Relaxed surfaces of CuZnS2 (R3m)

Miller indices refer to the conventional cell with roughly a = 3.8 Å, c = 52.7 Å. A slab's termination, or an adsorbate's site, needn't be the most stable one. Unless it was free, the lattice is the bulk crystal's, which may come from another functional.

A (0001) slab (3 Cu, 6 S and 3 Zn atoms), relaxed in r2SCAN with the first 4 atoms held:
12
Lattice="3.7884 0 0 -1.8942 3.2808 0 0 0 29.2922" pbc="T T F"
S 0 2.187 12.881
Cu 0 0 13.583
S 0 0 15.871
Zn 1.894 1.094 16.611
S 1.894 1.094 7.635
Zn 0 0 8.211
Cu 1.894 1.094 10.038
S 0 2.187 10.755
S 1.894 1.094 18.966
Zn 0 2.187 19.779
S 0 2.187 22.15
Cu 1.894 1.094 22.302

A (11-20) slab (18 Cu, 36 S and 18 Zn atoms), relaxed in r2SCAN:
72
Lattice="6.5616 0 0 2.1872 17.6152 0 0 0 23.6109" pbc="T T F"
S 8.626 17.608 6.574
S 4.202 3.144 6.879
S 6.667 11.346 6.912
S 4.495 14.465 6.869
S 2.111 6.221 7.256
S 2.219 8.26 7.269
Zn 2.56 15.438 7.438
Zn 6.124 2.186 7.473
Zn 4.716 12.277 7.481
Cu 1.762 0.098 7.585
Cu 4.053 5.212 7.626
Cu 6.847 9.28 7.639
Cu 7.848 17.511 8.698
Zn 3.232 2.481 8.84
Zn 7.679 12.04 8.844
Zn 5.486 15.212 8.813
S 7.701 14.455 8.943
S 3.385 0.007 8.992
S 0.999 3.16 8.962
S 5.44 6.188 9.034
S 5.456 8.293 9.036
S 3.323 11.307 8.985
Cu 1.035 5.455 9.062
Cu 3.3 9.025 9.071
S 2.231 17.602 10.734
S 4.285 3.161 10.825
S 6.619 11.329 10.824
S 4.425 14.45 10.799
Zn 6.479 2.428 10.896
Cu 4.334 5.45 10.88
S 2.166 6.19 10.894
S 2.168 8.287 10.897
Cu 6.564 9.044 10.88
Zn 4.422 12.068 10.894
Zn 2.212 15.172 10.898
Cu 4.471 17.604 10.936
Zn 3.198 2.428 12.715
Cu 1.053 5.45 12.731
S 5.447 6.19 12.716
S 5.449 8.287 12.714
Cu 3.283 9.044 12.731
Zn 7.703 12.068 12.717
Zn 5.493 15.172 12.713
Cu 7.752 17.604 12.674
S 1.004 3.161 12.786
S 3.338 11.329 12.787
S 7.705 14.45 12.812
S 5.512 17.602 12.877
Cu 4.316 5.455 14.549
Cu 6.58 9.025 14.539
S 0.104 0.007 14.619
S 4.28 3.16 14.649
S 2.159 6.188 14.577
S 2.175 8.293 14.574
S 6.604 11.307 14.626
S 4.42 14.455 14.668
Zn 6.513 2.481 14.771
Zn 4.398 12.04 14.767
Zn 2.205 15.212 14.797
Cu 4.567 17.511 14.913
Cu 5.043 0.098 16.026
Cu 0.772 5.212 15.985
Cu 3.566 9.28 15.972
Zn 2.844 2.186 16.138
Zn 7.996 12.277 16.13
Zn 5.841 15.438 16.173
S 5.5 8.26 16.342
S 5.392 6.221 16.355
S 0.922 3.144 16.732
S 3.386 11.346 16.699
S 7.775 14.465 16.742
S 5.346 17.608 17.036
